Relaxed crystal structures

FeNbO2F4 (Cmmm), relaxed in r2SCAN+U+rVV10:
{"group": "Cmmm", "cell": {"a": 3.082, "b": 12.122, "c": 6.537}, "sites": [["Fe", "2a", 0, 0, 0], ["Nb", "2c", 0.5, 0, 0.5], ["O", "4k", 0, 0, 0.3027], ["F", "4i", 0, 0.3989, 0], ["F", "4j", 0, 0.3461, 0.5]]}

FeNbO2F4 (P1), relaxed in r2SCAN+U+rVV10:
{"group": "P1", "cell": {"a": 5.462, "b": 5.42, "c": 5.447, "alpha": 57.01, "beta": 55.81, "gamma": 56.92}, "sites": [["Fe", "1a", 0, 0, 0], ["Nb", "1a", 0.5068, 0.551, 0.4936], ["O", "1a", 0.8572, 0.6505, 0.2587], ["O", "1a", 0.2405, 0.8694, 0.6431], ["F", "1a", 0.6247, 0.2572, 0.8716], ["F", "1a", 0.1474, 0.3561, 0.757], ["F", "1a", 0.7424, 0.1581, 0.3558], ["F", "1a", 0.3653, 0.7524, 0.1391]]}

FeNbO2F4 (Pc), relaxed in r2SCAN+U+rVV10:
{"group": "Pc", "cell": {"a": 7.556, "b": 5.074, "c": 5.414, "beta": 86.02}, "sites": [["Fe", "2a", 0, 0.25, 0], ["Nb", "2a", 0.4996, 0.2419, 0.0344], ["F", "2a", 0.9447, 0.0501, 0.2998], ["F", "2a", 0.0552, 0.5497, 0.2011], ["F", "2a", 0.243, 0.1262, 0.0023], ["F", "2a", 0.7565, 0.3708, 0.0024], ["O", "2a", 0.5576, 0.9434, 0.1978], ["O", "2a", 0.4426, 0.4547, 0.2975]]}

NbO2F (Cc), no spin, relaxed in r2SCAN+U+rVV10:
{"group": "Cc", "cell": {"a": 9.346, "b": 5.174, "c": 5.468, "beta": 123.03}, "sites": [["Nb", "4a", 0, 0.2429, 0], ["O", "4a", 0.0473, 0.4649, 0.7971], ["O", "4a", 0.4499, 0.455, 0.7768], ["F", "4a", 0.2496, 0.1392, 0.2813]]}

FeNbO2F4 (P-3), relaxed in r2SCAN+U+rVV10:
{"group": "P-3", "cell": {"a": 5.178, "c": 13.524}, "sites": [["Nb", "1a", 0, 0, 0], ["Nb", "2d", "1/3", "2/3", 0.1516], ["Fe", "2d", "2/3", "1/3", 0.3367], ["Fe", "1b", 0, 0, 0.5], ["O", "6g", 0.0533, 0.3306, 0.0855], ["F", "6g", 0.5961, -0.0049, 0.2555], ["F", "6g", 0.733, 0.6665, 0.4184]]}

FeNbO2F4 (P21/c), relaxed in r2SCAN+U+rVV10:
{"group": "P2_1/n", "cell": {"a": 10.823, "b": 5.231, "c": 7.483, "beta": 86.23}, "sites": [["Nb", "4e", 0.6345, 0.247, 0.7736], ["Fe", "4e", 0.6275, 0.2422, 0.2511], ["O", "4e", 0.7776, 0.0541, 0.7009], ["O", "4e", 0.6176, 0.1552, 0.0048], ["F", "4e", 0.6251, 0.3444, 0.5002], ["F", "4e", 0.4716, 0.4439, 0.7858], ["F", "4e", 0.5264, 0.9533, 0.6897], ["F", "4e", 0.7247, 0.9451, 0.3017]]}

FeNbO2F4 (P21), relaxed in r2SCAN+U+rVV10:
{"group": "P2_1", "cell": {"a": 5.439, "b": 5.212, "c": 7.485, "beta": 86.23}, "sites": [["Nb", "2a", 0.7763, 0.247, 0.025], ["Fe", "2a", 0.7478, 0.2429, 0.5008], ["O", "2a", 0.061, 0.0609, 0.9453], ["O", "2a", 0.7487, 0.1444, 0.2516], ["F", "2a", 0.443, 0.4417, 0.0498], ["F", "2a", 0.734, 0.3408, 0.7548], ["F", "2a", 0.9596, 0.9548, 0.5498], ["F", "2a", 0.5471, 0.5398, 0.448]]}

FeNbO2F4 (C2), relaxed in r2SCAN+U+rVV10:
{"group": "C2", "cell": {"a": 9.018, "b": 5.198, "c": 44.962, "beta": 86.26}, "sites": [["Nb", "4c", 0.8136, 0.978, 0.0255], ["Nb", "4c", 0.4882, 0.0514, 0.0761], ["Nb", "4c", 0.1506, 1.0173, 0.1272], ["Nb", "4c", 0.7521, 1.0164, 0.1779], ["Nb", "4c", 0.4189, 0.0656, 0.2289], ["Fe", "4c", 0.0643, 0.0173, 0.2793], ["Fe", "4c", 0.7202, 0.0157, 0.3283], ["Fe", "4c", 0.3718, 0.0143, 0.3773], ["Fe", "4c", 0.0234, 0.0144, 0.4264], ["Fe", "4c", 0.6744, 0.0142, 0.4755], ["O", "4c", 0.2013, 0.7184, 0.0016], ["F", "2a", 0, 0.1244, 0], ["O", "4c", 0.9603, 0.8174, 0.0499], ["F", "4c", 0.8552, 0.3108, 0.0508], ["O", "4c", 0.654, 0.9002, 0.0519], ["F", "4c", 0.4954, 0.7113, 0.1017], ["O", "4c", 0.5962, 0.2172, 0.1034], ["O", "4c", 0.2998, 0.1119, 0.0999], ["O", "4c", 0.2573, 0.8296, 0.1532], ["O", "4c", 0.1461, 0.3308, 0.1514], ["F", "4c", 0.9511, 0.9273, 0.1532], ["O", "4c", 0.7977, 0.7219, 0.2024], ["F", "4c", 0.8984, 0.2165, 0.204], ["O", "4c", 0.5967, 0.1227, 0.204], ["F", "4c", 0.5446, 0.8162, 0.2532], ["O", "4c", 0.4427, 0.3216, 0.2547], ["F", "4c", 0.2454, 0.9101, 0.2537], ["F", "4c", 0.0973, 0.7226, 0.3041], ["F", "4c", 0.1952, 0.2234, 0.3025], ["F", "4c", 0.8957, 0.1271, 0.3047], ["F", "4c", 0.8449, 0.8112, 0.3524], ["F", "4c", 0.7451, 0.312, 0.3535], ["F", "4c", 0.5456, 0.9143, 0.3526], ["F", "4c", 0.3988, 0.716, 0.402], ["F", "4c", 0.4969, 0.2164, 0.4016], ["F", "4c", 0.198, 0.1149, 0.402], ["F", "4c", 0.1481, 0.8128, 0.4508], ["F", "4c", 0.0494, 0.3131, 0.4511], ["F", "4c", 0.8489, 0.9151, 0.4509], ["F", "4c", 0.7008, 0.7153, 0.5001], ["F", "2b", 0, 0.6135, 0.5]]}

FeNbO2F4 (P3m1), relaxed in r2SCAN+U+rVV10:
{"group": "P3m1", "cell": {"a": 7.518, "c": 7.635}, "sites": [["Nb", "3d", 0.4925, 0.5075, 0.027], ["Fe", "3d", 0.5014, 0.4986, 0.5022], ["O", "3d", 0.209, 0.791, 0.0309], ["F", "3d", 0.785, 0.215, 0.9613], ["O", "3d", 0.5275, 0.4725, 0.2525], ["F", "3d", 0.4785, 0.5215, 0.7548], ["F", "3d", 0.2131, 0.7869, 0.4783], ["F", "3d", 0.7884, 0.2116, 0.539]]}

FeNbO2F4 (Pc), relaxed in r2SCAN+U+rVV10:
{"group": "Pn", "cell": {"a": 10.846, "b": 10.393, "c": 7.47, "beta": 86.38}, "sites": [["Nb", "2a", 0.76, 0.2462, 0.024], ["Nb", "2a", 0.0044, 0.0009, 0.9686], ["Nb", "2a", -0.0026, 0.4842, 0.9832], ["Nb", "2a", 0.2414, 0.2396, 0.0218], ["Fe", "2a", 0.2529, 0.7526, 0.0008], ["Fe", "2a", 0.502, 0.5035, -0.003], ["Fe", "2a", 0.5004, 0.0001, -0.0017], ["Fe", "2a", 0.7486, 0.7507, -0.0003], ["O", "2a", 0.9, 0.1459, 0.9514], ["O", "2a", 0.845, 0.4032, 0.0506], ["O", "2a", 0.7435, 0.1994, 0.2553], ["F", "2a", 0.0958, 0.8465, 0.0635], ["O", "2a", 0.1551, 0.0926, 0.9483], ["F", "2a", 0, 0.0484, 0.2489], ["O", "2a", 0.1017, 0.3487, 0.0488], ["F", "2a", 0.1496, 0.6011, 0.9586], ["F", "2a", 0.0023, 0.5502, 0.2476], ["F", "2a", 0.4038, 0.1543, 0.9365], ["F", "2a", 0.3509, 0.3989, 0.0363], ["O", "2a", 0.2567, 0.2002, 0.253], ["F", "2a", 0.4011, 0.6513, 0.9461], ["F", "2a", 0.3499, 0.9029, 0.0517], ["F", "2a", 0.2521, 0.7018, 0.2501], ["F", "2a", 0.5962, 0.3431, 0.0359], ["F", "2a", 0.654, 0.5983, 0.9467], ["O", "2a", 0.5013, 0.542, 0.2456], ["F", "2a", 0.5996, 0.8504, 0.0504], ["F", "2a", 0.6519, 0.0999, 0.9377], ["O", "2a", 0.5005, 0.0564, 0.2427], ["F", "2a", 0.9059, 0.6551, 0.9603], ["F", "2a", 0.8522, 0.8989, 0.062], ["F", "2a", 0.75, 0.7006, 0.2494]]}

FeNbO2F4 (Pc), relaxed in r2SCAN+U+rVV10:
{"group": "Pn", "cell": {"a": 9.533, "b": 5.195, "c": 12.801, "beta": 87.71}, "sites": [["Nb", "2a", 0.022, 0.2479, 0.002], ["Nb", "2a", 0.3552, 0.239, 0.8534], ["Nb", "2a", 0.6521, 0.2531, 0.6656], ["Fe", "2a", 0.0046, 0.2591, 0.5032], ["Fe", "2a", 0.3354, 0.2486, 0.3354], ["Fe", "2a", 0.6715, 0.2468, 0.1712], ["O", "2a", 0.0726, 0.0579, 0.1208], ["O", "2a", 0.1045, 0.5583, 0.0463], ["O", "2a", 0.163, 0.1465, 0.9137], ["O", "2a", 0.4416, 0.9477, 0.8911], ["O", "2a", 0.4016, 0.4481, 0.9588], ["O", "2a", 0.5083, 0.3558, 0.7521], ["F", "2a", 0.7406, 0.058, 0.7878], ["F", "2a", 0.7731, 0.5552, 0.716], ["F", "2a", 0.8418, 0.1478, 0.5974], ["F", "2a", 0.1061, 0.9608, 0.5593], ["F", "2a", 0.0757, 0.4554, 0.6212], ["F", "2a", 0.1756, 0.3524, 0.4183], ["F", "2a", 0.3988, 0.0517, 0.455], ["F", "2a", 0.4287, 0.5584, 0.3841], ["F", "2a", 0.5044, 0.1564, 0.2585], ["F", "2a", 0.7759, 0.9532, 0.2194], ["F", "2a", 0.7403, 0.4536, 0.2834], ["F", "2a", 0.8361, 0.3474, 0.0811]]}

FeNbO2F4 (P21), relaxed in r2SCAN+U+rVV10:
{"group": "P2_1", "cell": {"a": 10.822, "b": 5.287, "c": 7.534, "beta": 89.66}, "sites": [["Nb", "2a", 0.8854, 0.25, 0.0232], ["Nb", "2a", 0.3837, 0.2721, 0.523], ["Fe", "2a", 0.3773, 0.259, 0.0006], ["Fe", "2a", 0.8781, 0.2511, 0.5006], ["O", "2a", 0.0245, 0.0534, 0.9565], ["O", "2a", 0.8752, 0.1691, 0.2541], ["O", "2a", 0.5235, 0.0601, 0.5422], ["O", "2a", 0.3591, 0.3346, 0.7546], ["F", "2a", 0.8678, 0.3374, 0.7503], ["F", "2a", 0.7238, 0.4483, 0.0285], ["F", "2a", 0.7728, 0.9591, 0.9449], ["F", "2a", 0.5224, 0.0539, 0.9559], ["F", "2a", 0.0243, 0.0523, 0.5438], ["F", "2a", 0.2254, 0.4496, 0.4457], ["F", "2a", 0.2732, 0.9569, 0.5285], ["F", "2a", 0.3832, 0.1728, 0.2507]]}

GaNbO2F4 (C2), no spin, relaxed in r2SCAN+U+rVV10:
{"group": "C2", "cell": {"a": 8.824, "b": 5.088, "c": 44.494, "beta": 86.36}, "sites": [["Nb", "4c", 0.8136, 0.978, 0.0261], ["Nb", "4c", 0.489, 0.0536, 0.0777], ["Nb", "4c", 0.151, 1.0198, 0.1298], ["Nb", "4c", 0.7507, 1.0185, 0.1815], ["Nb", "4c", 0.4174, 0.0687, 0.2336], ["Ga", "4c", 0.0633, 0.0205, 0.2842], ["Ga", "4c", 0.7186, 0.0195, 0.3321], ["Ga", "4c", 0.3706, 0.018, 0.3801], ["Ga", "4c", 0.0226, 0.0183, 0.428], ["Ga", "4c", 0.6742, 0.0181, 0.476], ["O", "4c", 0.1937, 0.7116, 0.0015], ["F", "2a", 0, 0.1389, 0], ["O", "4c", 0.9657, 0.8282, 0.0512], ["F", "4c", 0.8466, 0.3207, 0.0519], ["O", "4c", 0.6521, 0.8885, 0.0526], ["F", "4c", 0.4889, 0.7063, 0.1038], ["O", "4c", 0.6044, 0.2113, 0.1053], ["O", "4c", 0.3002, 0.1292, 0.1022], ["O", "4c", 0.2639, 0.8352, 0.1561], ["O", "4c", 0.1377, 0.336, 0.1549], ["F", "4c", 0.9504, 0.9121, 0.1562], ["O", "4c", 0.79, 0.7172, 0.2067], ["F", "4c", 0.9041, 0.2125, 0.2082], ["O", "4c", 0.5961, 0.1381, 0.2081], ["F", "4c", 0.5493, 0.8198, 0.2586], ["O", "4c", 0.4402, 0.331, 0.2594], ["F", "4c", 0.2422, 0.9065, 0.2594], ["F", "4c", 0.0918, 0.7205, 0.3085], ["F", "4c", 0.1946, 0.2203, 0.3072], ["F", "4c", 0.8929, 0.1342, 0.3089], ["F", "4c", 0.8459, 0.8175, 0.3557], ["F", "4c", 0.7413, 0.3187, 0.3567], ["F", "4c", 0.5445, 0.913, 0.356], ["F", "4c", 0.3952, 0.7171, 0.4042], ["F", "4c", 0.4982, 0.2176, 0.4038], ["F", "4c", 0.197, 0.1234, 0.4042], ["F", "4c", 0.15, 0.8193, 0.4519], ["F", "4c", 0.0465, 0.3196, 0.4521], ["F", "4c", 0.8484, 0.9143, 0.452], ["F", "4c", 0.6983, 0.7167, 0.5001], ["F", "2b", 0, 0.6221, 0.5]]}

GaNbO2F4 (Pc), no spin, relaxed in r2SCAN+U+rVV10:
{"group": "Pn", "cell": {"a": 10.705, "b": 10.273, "c": 7.388, "beta": 86.34}, "sites": [["Nb", "2a", 0.76, 0.2457, 0.024], ["Nb", "2a", 0.0063, -0.0018, 0.965], ["Nb", "2a", -0.0011, 0.4854, 0.979], ["Nb", "2a", 0.245, 0.2387, 0.0208], ["Ga", "2a", 0.2567, 0.7523, 0.0003], ["Ga", "2a", 0.5036, 0.5052, -0.0069], ["Ga", "2a", 0.5024, -0.0023, -0.0055], ["Ga", "2a", 0.7483, 0.7507, -0.0009], ["O", "2a", 0.9028, 0.1462, 0.9505], ["O", "2a", 0.8442, 0.4053, 0.0485], ["O", "2a", 0.7451, 0.2001, 0.2575], ["F", "2a", 0.0996, 0.843, 0.0635], ["O", "2a", 0.1592, 0.0896, 0.9461], ["F", "2a", 0.0019, 0.05, 0.2518], ["O", "2a", 0.1026, 0.3473, 0.0451], ["F", "2a", 0.1543, 0.6025, 0.9581], ["F", "2a", 0.005, 0.5482, 0.2505], ["F", "2a", 0.4092, 0.1518, 0.9328], ["F", "2a", 0.3538, 0.4019, 0.0307], ["O", "2a", 0.2584, 0.2012, 0.2545], ["F", "2a", 0.4048, 0.653, 0.942], ["F", "2a", 0.3516, 0.9028, 0.0507], ["F", "2a", 0.2557, 0.7022, 0.2427], ["F", "2a", 0.5947, 0.3448, 0.0314], ["F", "2a", 0.6556, 0.5982, 0.9437], ["O", "2a", 0.5024, 0.5404, 0.24], ["F", "2a", 0.5994, 0.8483, 0.0502], ["F", "2a", 0.6525, 0.096, 0.9353], ["O", "2a", 0.5019, 0.0557, 0.2361], ["F", "2a", 0.9057, 0.6586, 0.9602], ["F", "2a", 0.8505, 0.8975, 0.0612], ["F", "2a", 0.7501, 0.7005, 0.2419]]}

FeNbO2F4 (C2/c), relaxed in r2SCAN+U+rVV10:
{"group": "C2/c", "cell": {"a": 14.91, "b": 10.325, "c": 5.435, "beta": 93.69}, "sites": [["Fe", "8f", 0.125, 0.1236, 0.2528], ["Nb", "8f", 0.1391, 0.379, 0.7598], ["O", "8f", 0.1486, 0.473, 0.0577], ["O", "8f", 0.2474, 0.1787, 0.2489], ["F", "4e", 0, 0.0731, 0.25], ["F", "4e", 0, 0.5832, 0.25], ["F", "8f", 0.0953, 0.2203, 0.943], ["F", "8f", 0.0947, 0.2751, 0.4528], ["F", "8f", 0.1489, 0.0277, 0.556]]}
